Relaxed structures from a DFT study of Mg on W's site at the 1/2⟨111⟩ screw dislocation in W (Im-3m)

They can include metastable forms and reference structures, such as a clean host or a free molecule. Learned potentials proposed many of the starting structures, and made any amorphous part.

The defect in the dipole's cell (MgW692), relaxed in PBEsol with the first 510 atoms held:
693
Lattice="27.0911 -24.573 1.3645 27.0911 24.573 -1.3645 0 0 8.1959" pbc="T T T"
W 27.739 21.22 -1.048
W 14.846 12.286 -0.56
W 38.057 12.286 -0.622
W 18.725 10.058 -0.394
W 34.188 10.056 -0.444
W 18.725 14.513 -0.394
W 34.188 14.516 -0.444
W 18.73 5.598 -0.292
W 22.596 7.825 -0.271
W 30.321 7.82 -0.297
W 26.46 10.053 -0.285
W 22.595 12.285 -0.315
W 30.324 12.285 -0.341
W 26.46 14.517 -0.285
W 22.596 16.746 -0.27
W 30.321 16.75 -0.297
W 30.312 3.35 -0.165
W 26.457 5.587 -0.202
W 26.457 18.983 -0.201
W 30.312 21.222 -0.164
W 18.73 1.13 -0.056
W 9.648 3.382 -0.082
W 22.593 3.359 -0.137
W 44.512 5.593 -0.102
W 26.447 1.117 -0.048
W 26.448 23.455 -0.047
W 40.648 3.377 0.072
W 9.663 7.834 0.073
W 18.719 -3.354 0.215
W 34.16 -3.37 0.227
W 14.889 -1.138 0.218
W 38.027 -1.144 0.23
W 40.638 7.83 0.151
W 47.11 -3.366 0.29
W 13.558 5.616 0.33
W 13.552 10.061 0.293
W 4.501 -1.111 0.377
W 43.255 -1.134 0.372
W 50.966 -1.122 0.412
W 36.764 5.599 0.416
W 36.767 10.057 0.356
W 36.767 14.515 0.355
W 14.84 -5.6 0.491
W 8.349 1.134 0.536
W 47.103 1.11 0.531
W 17.436 7.83 0.506
W 32.897 7.823 0.546
W 17.432 12.285 0.46
W 32.9 12.285 0.502
W 32.897 16.749 0.546
W 38.052 -10.062 0.614
W 38.046 -5.617 0.577
W 21.306 10.056 0.584
W 29.036 10.053 0.603
W 25.172 12.285 0.616
W 21.306 14.514 0.584
W 29.035 14.518 0.603
W 13.577 1.143 0.677
W 36.715 1.137 0.689
W 17.444 3.369 0.681
W 32.885 3.353 0.693
W 21.307 5.595 0.679
W 29.031 5.586 0.688
W 25.172 7.822 0.658
W 25.172 16.748 0.659
W 21.307 18.976 0.68
W 29.031 18.985 0.689
W 10.966 -7.831 0.756
W 41.941 -7.835 0.835
W 10.956 -3.378 0.835
W 25.167 3.355 0.781
W 43.236 3.365 0.773
W 25.166 21.217 0.783
W 21.302 1.125 0.865
W 29.02 1.113 0.852
W 8.365 5.604 0.854
W 43.219 7.826 0.924
W 7.092 -5.594 1.009
W 41.956 -3.383 0.989
W 17.446 -1.116 1.026
W 25.157 -1.118 0.955
W 32.874 -1.131 0.963
W 45.821 -5.601 1.074
W 39.346 1.143 1.141
W 12.257 3.415 1.137
W 39.347 5.603 1.138
W 12.257 7.837 1.137
W 39.348 10.059 1.138
W 49.684 -3.36 1.23
W 7.067 -1.116 1.246
W 17.422 -5.593 1.263
W 36.739 -3.383 1.285
W 45.821 -1.131 1.311
W 16.141 10.059 1.327
W 35.477 12.286 1.317
W 16.141 14.512 1.328
W 36.754 -7.834 1.438
W 13.556 -3.378 1.437
W 3.211 1.126 1.408
W 49.675 1.114 1.422
W 16.149 5.603 1.419
W 35.477 7.826 1.351
W 35.476 16.746 1.351
W 13.547 -12.287 1.528
W 13.547 -7.831 1.515
W 35.459 3.365 1.501
W 20.017 7.828 1.501
W 23.884 10.054 1.53
W 31.611 10.053 1.461
W 20.015 12.285 1.454
W 27.748 12.285 1.518
W 23.884 14.516 1.531
W 31.611 14.518 1.461
W 20.017 16.743 1.502
W 10.935 1.141 1.594
W 41.98 1.137 1.584
W 7.069 3.37 1.591
W 45.81 3.354 1.582
W 23.882 5.591 1.617
W 31.605 5.588 1.551
W 27.747 7.82 1.56
W 27.747 16.75 1.561
W 23.882 18.98 1.618
W 31.605 18.983 1.552
W 40.643 -10.062 1.658
W 40.648 -5.617 1.696
W 16.163 1.133 1.737
W 31.592 1.111 1.744
W 20.019 3.365 1.655
W 27.739 3.351 1.683
W 27.739 21.22 1.684
W 9.673 -5.6 1.781
W 23.876 1.121 1.778
W 27.728 -23.452 1.859
W 44.527 -7.831 1.871
W 20.012 -1.111 1.896
W 27.729 -1.121 1.861
W 35.441 -1.134 1.903
W 10.956 5.617 1.943
W 41.931 5.599 1.859
W 41.928 10.058 1.919
W 44.535 -3.37 2.048
W 40.669 -1.142 2.046
W 5.793 -3.355 2.058
W 16.145 -3.365 2.138
W 9.624 -1.138 2.056
W 38.057 7.83 2.124
W 38.057 12.286 2.11
W 35.455 -5.603 2.22
W 1.929 -1.114 2.218
W 48.393 -1.127 2.232
W 38.048 3.378 2.202
W 14.85 7.834 2.201
W 14.846 12.286 2.172
W 16.128 -7.826 2.288
W 5.783 1.13 2.329
W 52.247 1.117 2.321
W 18.725 10.058 2.338
W 34.188 10.056 2.288
W 18.725 14.513 2.338
W 34.188 14.516 2.288
W 44.537 1.116 2.394
W 14.865 3.382 2.354
W 18.73 5.598 2.44
W 34.182 5.592 2.377
W 30.321 7.82 2.435
W 26.46 10.053 2.447
W 22.595 12.285 2.417
W 30.324 12.285 2.391
W 26.46 14.517 2.447
W 30.321 16.75 2.435
W 39.348 -12.287 2.501
W 12.256 -10.059 2.502
W 39.347 -7.838 2.502
W 12.257 -5.603 2.502
W 39.347 -3.416 2.502
W 12.258 -1.144 2.499
W 26.457 5.587 2.53
W 22.596 7.825 2.461
W 22.596 16.746 2.462
W 26.457 18.983 2.531
W 34.158 1.115 2.613
W 9.648 3.382 2.65
W 22.593 3.359 2.595
W 30.312 3.35 2.567
W 44.512 5.593 2.63
W 30.312 21.222 2.568
W 18.73 1.13 2.676
W 26.447 1.117 2.684
W 26.448 23.455 2.685
W 43.239 -5.604 2.786
W 22.584 -1.114 2.787
W 30.302 -1.126 2.774
W 40.648 3.377 2.804
W 9.663 7.834 2.805
W 8.368 -3.366 2.867
W 18.719 -3.354 2.947
W 40.638 7.83 2.883
W 34.16 -3.37 2.959
W 47.11 -3.366 3.022
W 14.889 -1.138 2.95
W 38.027 -1.144 2.962
W 13.552 10.061 3.025
W 4.501 -1.111 3.109
W 43.255 -1.134 3.104
W 50.966 -1.122 3.144
W 13.558 5.616 3.062
W 36.764 5.599 3.148
W 36.767 10.057 3.088
W 36.767 14.515 3.087
W 14.84 -5.6 3.223
W 17.436 7.83 3.238
W 17.432 12.285 3.192
W 32.9 12.285 3.234
W 38.052 -14.512 3.345
W 14.837 -10.058 3.283
W 38.052 -10.062 3.346
W 38.046 -5.617 3.309
W 8.349 1.134 3.268
W 47.103 1.11 3.263
W 32.897 7.823 3.278
W 21.306 10.056 3.316
W 29.036 10.053 3.335
W 25.172 12.285 3.348
W 21.306 14.514 3.316
W 29.035 14.518 3.335
W 32.897 16.749 3.278
W 13.577 1.143 3.409
W 36.715 1.138 3.421
W 17.444 3.369 3.413
W 32.885 3.353 3.425
W 21.307 5.595 3.411
W 29.031 5.586 3.42
W 25.172 7.822 3.39
W 25.172 16.748 3.391
W 21.307 18.976 3.412
W 29.031 18.985 3.421
W 10.966 -7.831 3.488
W 25.167 3.355 3.513
W 43.236 3.365 3.505
W 25.166 21.217 3.515
W 41.941 -7.835 3.567
W 10.956 -3.378 3.567
W 21.302 1.125 3.597
W 29.02 1.113 3.584
W 8.365 5.604 3.586
W 7.092 -5.594 3.741
W 41.956 -3.383 3.721
W 25.157 -1.118 3.687
W 32.874 -1.131 3.695
W 43.219 7.826 3.656
W 45.821 -5.601 3.806
W 17.446 -1.116 3.758
W 39.346 1.143 3.873
W 12.257 3.415 3.869
W 39.347 5.603 3.87
W 12.257 7.837 3.869
W 39.348 10.059 3.87
W 17.422 -5.593 3.995
W 36.739 -3.383 4.017
W 49.684 -3.36 3.962
W 7.067 -1.116 3.978
W 45.821 -1.131 4.042
W 35.477 12.286 4.049
W 3.211 1.126 4.14
W 35.477 7.826 4.083
W 16.141 10.059 4.059
W 16.141 14.512 4.06
W 35.476 16.746 4.083
W 13.547 -7.831 4.247
W 36.754 -7.834 4.17
W 13.556 -3.378 4.169
W 49.675 1.114 4.154
W 35.459 3.365 4.233
W 16.149 5.603 4.151
W 20.017 7.828 4.233
W 31.611 10.053 4.193
W 20.015 12.285 4.186
W 31.611 14.518 4.193
W 20.017 16.743 4.234
W 13.547 -12.287 4.26
W 10.935 1.141 4.326
W 41.98 1.137 4.316
W 7.069 3.37 4.323
W 45.811 3.354 4.314
W 23.882 5.591 4.349
W 31.605 5.588 4.283
W 27.747 7.82 4.292
W 23.884 10.054 4.262
W 27.748 12.285 4.25
W 23.884 14.516 4.263
W 27.747 16.75 4.293
W 31.605 18.983 4.283
W 40.643 -10.062 4.39
W 40.648 -5.617 4.428
W 20.019 3.365 4.387
W 27.739 3.351 4.415
W 23.882 18.98 4.35
W 27.739 21.22 4.416
W 9.673 -5.6 4.513
W 16.163 1.133 4.469
W 23.876 1.121 4.51
W 31.592 1.111 4.475
W 27.728 -23.452 4.591
W 44.527 -7.831 4.603
W 20.012 -1.111 4.628
W 27.729 -1.121 4.593
W 35.441 -1.134 4.635
W 41.931 5.599 4.591
W 10.956 5.617 4.675
W 41.928 10.058 4.651
W 5.793 -3.355 4.79
W 44.535 -3.37 4.78
W 9.624 -1.138 4.788
W 40.669 -1.142 4.778
W 38.057 12.286 4.842
W 16.145 -3.365 4.87
W 38.048 3.378 4.934
W 14.85 7.834 4.933
W 38.057 7.83 4.856
W 14.846 12.286 4.904
W 16.128 -7.827 5.02
W 35.455 -5.603 4.952
W 1.929 -1.114 4.95
W 48.393 -1.127 4.964
W 34.188 10.056 5.02
W 34.188 14.516 5.02
W 5.783 1.13 5.061
W 44.537 1.116 5.126
W 52.247 1.117 5.053
W 14.865 3.382 5.086
W 34.182 5.592 5.109
W 18.725 10.058 5.07
W 22.595 12.285 5.149
W 30.324 12.285 5.123
W 18.725 14.513 5.07
W 39.348 -12.287 5.233
W 12.256 -10.059 5.234
W 39.347 -7.838 5.234
W 12.257 -5.603 5.234
W 39.347 -3.416 5.234
W 12.258 -1.144 5.231
W 18.73 5.598 5.172
W 22.596 7.825 5.193
W 30.321 7.82 5.167
W 26.46 10.053 5.179
W 26.46 14.517 5.179
W 22.596 16.746 5.194
W 30.321 16.75 5.167
W 34.158 1.115 5.345
W 22.593 3.359 5.327
W 30.312 3.35 5.299
W 26.457 5.587 5.262
W 26.457 18.983 5.263
W 30.312 21.222 5.3
W 18.73 1.13 5.408
W 26.447 1.117 5.416
W 9.648 3.382 5.382
W 44.512 5.593 5.362
W 26.448 23.455 5.417
W 43.239 -5.604 5.518
W 22.584 -1.114 5.519
W 30.302 -1.126 5.506
W 40.648 3.377 5.536
W 9.663 7.834 5.537
W 8.368 -3.366 5.599
W 40.638 7.83 5.615
W 18.719 -3.354 5.679
W 34.16 -3.37 5.691
W 14.889 -1.138 5.682
W 38.027 -1.144 5.694
W 47.11 -3.366 5.754
W 4.501 -1.111 5.841
W 43.255 -1.134 5.836
W 13.558 5.616 5.794
W 13.552 10.061 5.757
W 36.767 10.057 5.819
W 36.767 14.515 5.819
W 50.966 -1.122 5.876
W 36.764 5.599 5.88
W 17.432 12.285 5.924
W 14.837 -10.058 6.015
W 14.84 -5.6 5.955
W 38.046 -5.617 6.041
W 8.349 1.134 6
W 47.103 1.11 5.995
W 17.436 7.83 5.97
W 32.897 7.823 6.01
W 21.306 10.056 6.048
W 32.9 12.285 5.966
W 21.306 14.514 6.048
W 32.897 16.749 6.01
W 38.052 -14.512 6.077
W 38.052 -10.062 6.078
W 13.577 1.143 6.141
W 17.444 3.369 6.145
W 21.307 5.595 6.143
W 25.172 7.822 6.122
W 29.036 10.053 6.067
W 25.172 12.285 6.08
W 29.035 14.518 6.067
W 25.172 16.748 6.123
W 21.307 18.976 6.144
W 10.966 -7.831 6.22
W 36.715 1.138 6.153
W 25.167 3.355 6.245
W 32.885 3.353 6.157
W 43.236 3.365 6.237
W 29.031 5.586 6.152
W 29.031 18.985 6.153
W 25.166 21.217 6.247
W 41.941 -7.835 6.299
W 10.956 -3.378 6.299
W 21.302 1.125 6.329
W 29.02 1.113 6.316
W 8.365 5.604 6.318
W 25.157 -1.118 6.419
W 32.874 -1.131 6.427
W 43.219 7.826 6.388
W 7.092 -5.594 6.473
W 45.821 -5.601 6.538
W 41.956 -3.383 6.453
W 17.446 -1.116 6.49
W 39.346 1.143 6.604
W 12.257 3.415 6.601
W 39.347 5.603 6.602
W 12.257 7.837 6.601
W 39.348 10.059 6.602
W 17.422 -5.593 6.727
W 36.739 -3.383 6.749
W 49.684 -3.36 6.693
W 7.067 -1.116 6.71
W 45.821 -1.131 6.774
W 35.477 7.826 6.815
W 16.141 10.059 6.791
W 35.477 12.286 6.781
W 16.141 14.512 6.792
W 35.476 16.746 6.815
W 36.754 -7.834 6.902
W 13.556 -3.378 6.901
W 3.211 1.126 6.872
W 49.675 1.114 6.886
W 16.149 5.603 6.883
W 31.611 10.053 6.925
W 20.015 12.285 6.918
W 31.611 14.518 6.926
W 13.547 -12.287 6.992
W 13.547 -7.831 6.979
W 41.98 1.137 7.048
W 35.459 3.365 6.965
W 45.81 3.354 7.046
W 31.605 5.588 7.015
W 20.017 7.828 6.965
W 27.747 7.82 7.024
W 23.884 10.054 6.994
W 27.748 12.285 6.982
W 23.884 14.516 6.995
W 20.017 16.743 6.966
W 27.747 16.75 7.025
W 31.605 18.983 7.016
W 40.643 -10.062 7.122
W 10.935 1.141 7.058
W 7.069 3.37 7.055
W 20.019 3.365 7.119
W 27.739 3.351 7.147
W 23.882 5.591 7.081
W 23.882 18.98 7.082
W 9.673 -5.6 7.245
W 40.648 -5.617 7.16
W 16.163 1.133 7.201
W 23.876 1.121 7.242
W 31.592 1.111 7.208
W 27.728 -23.452 7.323
W 44.527 -7.831 7.335
W 27.729 -1.121 7.325
W 41.931 5.599 7.323
W 20.012 -1.111 7.36
W 35.441 -1.134 7.367
W 10.956 5.617 7.407
W 41.928 10.058 7.383
W 5.793 -3.355 7.522
W 44.535 -3.37 7.512
W 9.624 -1.138 7.52
W 40.669 -1.142 7.51
W 16.145 -3.365 7.602
W 38.057 7.83 7.588
W 35.455 -5.603 7.684
W 1.929 -1.114 7.682
W 48.393 -1.127 7.696
W 38.048 3.378 7.666
W 14.85 7.834 7.665
W 16.128 -7.827 7.752
W 5.783 1.13 7.793
W 52.247 1.117 7.785
W 14.865 3.382 7.819
W 34.182 5.592 7.841
W 44.537 1.116 7.858
W 39.348 -12.287 7.966
W 12.256 -10.059 7.966
W 39.347 -7.838 7.966
W 12.257 -5.603 7.966
W 39.347 -3.416 7.966
W 12.258 -1.144 7.963
W 34.158 1.115 8.077
W 43.239 -5.604 8.25
W 30.302 -1.126 8.238
W 8.368 -3.366 8.331
W 22.584 -1.114 8.251
W 14.837 -10.058 8.748
W 38.052 -14.512 8.809
W 4.495 3.364 0.618
W 47.09 5.589 0.723
W 29.011 -3.358 1.044
W 25.147 -18.984 1.107
W 25.147 -5.588 1.108
W 21.292 -3.352 1.072
W 32.875 -18.974 1.198
W 21.284 -16.752 1.203
W 29.008 -16.746 1.179
W 25.155 -14.497 1.206
W 21.28 -12.286 1.249
W 28.984 -12.286 1.237
W 25.155 -10.075 1.206
W 21.283 -7.821 1.203
W 29.008 -7.826 1.18
W 32.875 -5.598 1.2
W 32.879 -14.513 1.3
W 32.879 -10.059 1.3
W 17.415 -14.517 1.351
W 17.416 -10.056 1.351
W 36.758 -12.287 1.467
W 23.865 -21.22 1.955
W 27.722 -18.979 2.022
W 27.722 -5.593 2.022
W 23.865 -3.352 1.956
W 31.586 -3.364 1.985
W 23.856 -16.755 2.072
W 31.586 -16.743 2.138
W 27.737 -14.548 2.093
W 23.82 -12.286 2.109
W 27.737 -10.023 2.094
W 23.856 -7.818 2.072
W 31.586 -7.829 2.139
W 19.999 -5.588 2.088
W 19.994 -14.518 2.178
W 31.594 -12.286 2.18
W 19.994 -10.055 2.178
W 35.464 -14.513 2.311
W 16.126 -12.286 2.323
W 35.464 -10.06 2.312
W 48.383 3.35 2.437
W 26.437 -21.217 2.856
W 26.438 -3.356 2.858
W 22.574 -18.985 2.952
W 30.296 -18.975 2.958
W 26.432 -16.753 2.979
W 22.565 -14.521 3.036
Mg 26.435 -12.286 3.022
W 22.565 -10.052 3.036
W 26.433 -7.819 2.98
W 22.574 -5.588 2.952
W 30.296 -5.597 2.959
W 18.707 -16.75 3.093
W 34.168 -16.742 3.133
W 30.301 -14.517 3.055
W 18.706 -12.286 3.135
W 30.301 -10.055 3.055
W 18.707 -7.823 3.093
W 34.168 -7.831 3.133
W 34.171 -12.286 3.18
W 4.494 3.366 3.35
W 47.09 5.589 3.455
W 29.011 -21.213 3.774
W 25.147 -18.983 3.839
W 25.147 -5.589 3.84
W 21.292 -3.35 3.803
W 29.011 -3.359 3.776
W 32.874 -18.973 3.93
W 21.284 -16.751 3.935
W 29.011 -16.75 3.915
W 25.126 -14.549 3.935
W 25.126 -10.023 3.935
W 21.284 -7.822 3.935
W 29.011 -7.822 3.916
W 32.874 -5.599 3.931
W 32.878 -14.513 4.032
W 21.277 -12.286 3.986
W 29.045 -12.286 3.97
W 32.878 -10.059 4.032
W 17.416 -14.517 4.082
W 17.416 -10.057 4.082
W 36.76 -12.287 4.199
W 23.865 -21.221 4.686
W 23.865 -3.351 4.687
W 31.585 -3.366 4.716
W 27.722 -18.98 4.754
W 23.857 -16.751 4.808
W 27.707 -14.496 4.826
W 23.879 -12.286 4.837
W 27.708 -10.076 4.826
W 23.857 -7.821 4.809
W 19.998 -5.588 4.82
W 27.723 -5.592 4.755
W 31.586 -16.744 4.87
W 19.993 -14.518 4.91
W 31.589 -12.286 4.915
W 19.993 -10.055 4.91
W 31.587 -7.828 4.871
W 35.465 -14.513 5.043
W 35.465 -10.06 5.044
W 16.128 -12.286 5.054
W 48.383 3.351 5.17
W 26.438 -21.216 5.588
W 26.438 -3.356 5.59
W 22.572 -18.988 5.683
W 30.298 -18.978 5.692
W 26.436 -16.753 5.714
W 26.436 -7.818 5.715
W 22.572 -5.585 5.684
W 30.298 -5.595 5.693
W 18.708 -16.749 5.825
W 22.563 -14.518 5.771
W 30.3 -14.52 5.791
W 26.432 -12.286 5.794
W 22.563 -10.054 5.771
W 30.301 -10.052 5.791
W 18.708 -7.824 5.825
W 34.168 -16.742 5.865
W 18.703 -12.286 5.869
W 34.174 -12.286 5.912
W 34.168 -7.831 5.866
W 4.494 3.366 6.082
W 47.089 5.589 6.187
W 29.011 -21.214 6.506
W 21.292 -3.351 6.535
W 29.011 -3.358 6.508
W 25.146 -18.983 6.569
W 29.006 -16.742 6.64
W 29.006 -7.83 6.641
W 25.146 -5.588 6.57
W 32.875 -18.973 6.662
W 21.285 -16.752 6.665
W 25.139 -14.524 6.655
W 21.285 -12.286 6.711
W 29.017 -12.286 6.688
W 25.139 -10.048 6.655
W 21.284 -7.82 6.666
W 32.875 -5.599 6.663
W 17.415 -14.517 6.814
W 32.88 -14.512 6.763
W 17.415 -10.056 6.814
W 32.88 -10.061 6.763
W 36.759 -12.287 6.931
W 23.866 -21.222 7.419
W 23.866 -3.35 7.42
W 31.585 -3.366 7.449
W 27.724 -18.98 7.487
W 23.86 -16.747 7.542
W 23.86 -7.826 7.543
W 27.724 -5.592 7.488
W 31.585 -16.745 7.604
W 19.993 -14.517 7.644
W 27.723 -14.524 7.571
W 23.847 -12.286 7.584
W 19.993 -10.056 7.644
W 27.723 -10.048 7.571
W 31.586 -7.827 7.605
W 19.998 -5.588 7.552
W 31.584 -12.286 7.65
W 35.464 -14.514 7.775
W 16.127 -12.286 7.786
W 35.465 -10.059 7.776
W 48.383 3.351 7.902
W 26.438 -21.216 8.32
W 26.438 -3.357 8.321
W 22.573 -18.987 8.414
W 30.298 -18.978 8.422
W 26.429 -16.753 8.439
W 26.431 -12.286 8.447
W 26.429 -7.819 8.44
W 22.573 -5.586 8.414
W 30.298 -5.594 8.423
W 22.567 -14.524 8.496
W 30.303 -14.514 8.516
W 30.303 -10.058 8.516
W 22.566 -10.048 8.496
W 18.708 -16.749 8.557
W 34.167 -16.742 8.597
W 18.702 -12.286 8.6
W 34.174 -12.286 8.642
W 18.708 -7.824 8.557
W 34.167 -7.831 8.597
W 29.011 -21.215 9.239

The defect in the perfect supercell (MgW215), relaxed in PBEsol with the first 36 atoms held:
216
Lattice="20.6059 0 -0.9107 11.5908 20.0759 0 0 0 8.1959" pbc="T T T"
W 7.727 8.923 0
W 11.591 11.153 0
W 23.182 13.384 0
W 19.318 15.615 0
W 10.303 8.923 0.911
W 6.439 11.153 0.911
W 18.03 13.384 0.911
W 21.894 15.615 0.911
W 9.015 6.692 1.821
W 9.015 11.153 1.821
W 20.606 13.384 1.821
W 20.606 17.845 1.821
W 7.727 8.923 2.732
W 11.591 11.153 2.732
W 23.182 13.384 2.732
W 19.318 15.615 2.732
W 10.303 8.923 3.643
W 6.439 11.153 3.643
W 18.03 13.384 3.643
W 21.894 15.615 3.643
W 9.015 6.692 4.553
W 9.015 11.153 4.553
W 20.606 13.384 4.553
W 20.606 17.845 4.553
W 7.727 8.923 5.464
W 11.591 11.153 5.464
W 23.182 13.384 5.464
W 19.318 15.615 5.464
W 10.303 8.923 6.375
W 6.439 11.153 6.375
W 18.03 13.384 6.375
W 21.894 15.615 6.375
W 9.015 6.692 7.285
W 9.015 11.153 7.285
W 20.606 13.384 7.285
W 20.606 17.845 7.285
W 7.727 0 0
W 15.45 -0.001 0
W 3.869 2.231 -0.007
W 11.594 2.231 -0.002
Mg 19.318 2.231 -0.001
W 7.727 4.461 0
W 15.451 4.464 0
W 3.863 6.692 0
W 11.591 6.692 0
W 19.318 6.694 -0.001
W 15.456 8.921 0.001
W 23.181 8.922 -0.002
W 19.318 11.153 0
W 7.727 13.384 0
W 15.455 13.383 0
W 11.591 15.616 0.001
W 27.046 15.616 0.002
W 15.453 17.846 0.001
W 23.182 17.846 -0.001
W 2.579 -0.002 0.91
W 10.303 0 0.91
W 6.436 2.23 0.912
W 14.162 2.231 0.917
W 2.58 4.463 0.909
W 10.303 4.461 0.91
W 18.013 4.494 0.923
W 6.44 6.691 0.911
W 14.168 6.691 0.909
W 21.895 6.695 0.915
W 18.03 8.922 0.909
W 14.166 11.155 0.91
W 21.894 11.153 0.911
W 10.303 13.385 0.911
W 25.758 13.384 0.91
W 14.165 15.616 0.91
W 10.303 17.843 0.911
W 18.03 17.845 0.91
W 25.758 17.846 0.91
W 29.602 20.047 0.925
W 5.15 0.001 1.821
W 12.879 0.001 1.822
W 20.594 0.022 1.806
W 1.323 2.231 1.834
W 9.018 2.231 1.82
W 16.765 2.231 1.807
W 20.596 4.442 1.806
W 5.151 4.461 1.82
W 12.879 4.46 1.822
W 16.743 6.691 1.819
W 5.152 8.923 1.821
W 12.878 8.924 1.821
W 20.607 8.922 1.821
W 16.742 11.153 1.821
W 24.47 11.154 1.821
W 12.879 13.384 1.822
W 9.014 15.616 1.821
W 16.742 15.614 1.821
W 24.469 15.615 1.821
W 12.88 17.842 1.826
W 28.332 17.846 1.82
W 7.729 0 2.732
W 15.449 0.001 2.736
W 3.862 2.231 2.73
W 11.589 2.231 2.733
W 7.729 4.46 2.732
W 15.45 4.46 2.735
W 3.864 6.692 2.732
W 11.592 6.692 2.732
W 19.322 6.696 2.734
W 15.453 8.924 2.733
W 23.182 8.924 2.732
W 19.319 11.152 2.732
W 7.727 13.383 2.732
W 15.454 13.385 2.732
W 11.591 15.617 2.733
W 27.044 15.613 2.734
W 15.454 17.845 2.733
W 23.183 17.846 2.732
W 19.316 2.231 2.769
W 10.303 0 3.642
W 6.442 2.23 3.642
W 14.171 2.231 3.643
W 2.578 4.467 3.645
W 10.302 4.462 3.642
W 18.027 4.467 3.642
W 6.439 6.691 3.643
W 14.168 6.694 3.64
W 21.893 6.688 3.64
W 18.029 8.921 3.64
W 14.167 11.153 3.643
W 21.894 11.154 3.642
W 10.302 13.386 3.643
W 25.758 13.385 3.642
W 14.166 15.614 3.642
W 29.619 15.615 3.64
W 10.305 17.842 3.647
W 18.03 17.846 3.643
W 25.759 17.844 3.641
W 14.168 20.071 3.646
W 29.616 20.07 3.645
W 5.151 0.003 4.551
W 12.879 0.002 4.556
W 1.296 2.231 4.552
W 9.015 2.231 4.553
W 16.734 2.231 4.553
W 5.152 4.459 4.551
W 12.879 4.459 4.555
W 20.611 4.468 4.55
W 16.745 6.686 4.554
W 5.153 8.922 4.553
W 12.877 8.923 4.554
W 20.608 8.922 4.555
W 16.743 11.154 4.553
W 24.469 11.152 4.554
W 12.878 13.383 4.553
W 16.744 15.614 4.553
W 24.468 15.615 4.554
W 12.876 17.851 4.552
W 28.334 17.85 4.555
W 19.321 2.231 5.426
W 7.728 -0.001 5.464
W 3.859 2.231 5.463
W 11.588 2.231 5.464
W 7.728 4.462 5.464
W 15.453 4.467 5.461
W 3.863 6.693 5.466
W 11.591 6.691 5.464
W 19.316 6.696 5.459
W 15.455 8.924 5.464
W 23.183 8.924 5.462
W 19.319 11.152 5.463
W 7.727 13.383 5.465
W 15.454 13.384 5.463
W 11.591 15.616 5.466
W 27.045 15.614 5.464
W 15.453 17.844 5.466
W 23.182 17.847 5.464
W 11.594 20.071 5.464
W 27.043 20.071 5.461
W 2.581 0.001 6.371
W 10.302 0.001 6.374
W 18.041 0.02 6.389
W 6.441 2.23 6.373
W 14.168 2.231 6.376
W 21.871 2.231 6.388
W 18.043 4.441 6.389
W 2.582 4.46 6.37
W 10.302 4.461 6.374
W 6.439 6.692 6.374
W 14.167 6.692 6.373
W 21.895 6.692 6.375
W 18.03 8.921 6.374
W 14.167 11.152 6.375
W 21.894 11.154 6.374
W 10.303 13.385 6.375
W 25.757 13.384 6.375
W 14.168 15.613 6.374
W 10.299 17.841 6.372
W 18.029 17.846 6.374
W 25.758 17.846 6.375
W 5.151 0.001 7.284
W 12.88 0 7.286
W 9.013 2.231 7.286
W 16.707 2.23 7.272
W 5.152 4.46 7.284
W 12.88 4.461 7.285
W 20.625 4.491 7.27
W 16.74 6.696 7.28
W 5.152 8.923 7.285
W 12.879 8.923 7.285
W 20.607 8.921 7.285
W 16.742 11.154 7.285
W 24.469 11.153 7.286
W 12.879 13.384 7.285
W 9.014 15.616 7.286
W 16.743 15.613 7.285
W 24.469 15.615 7.285
W 12.878 17.846 7.286
W 28.332 17.843 7.281
W 11.608 20.044 8.183
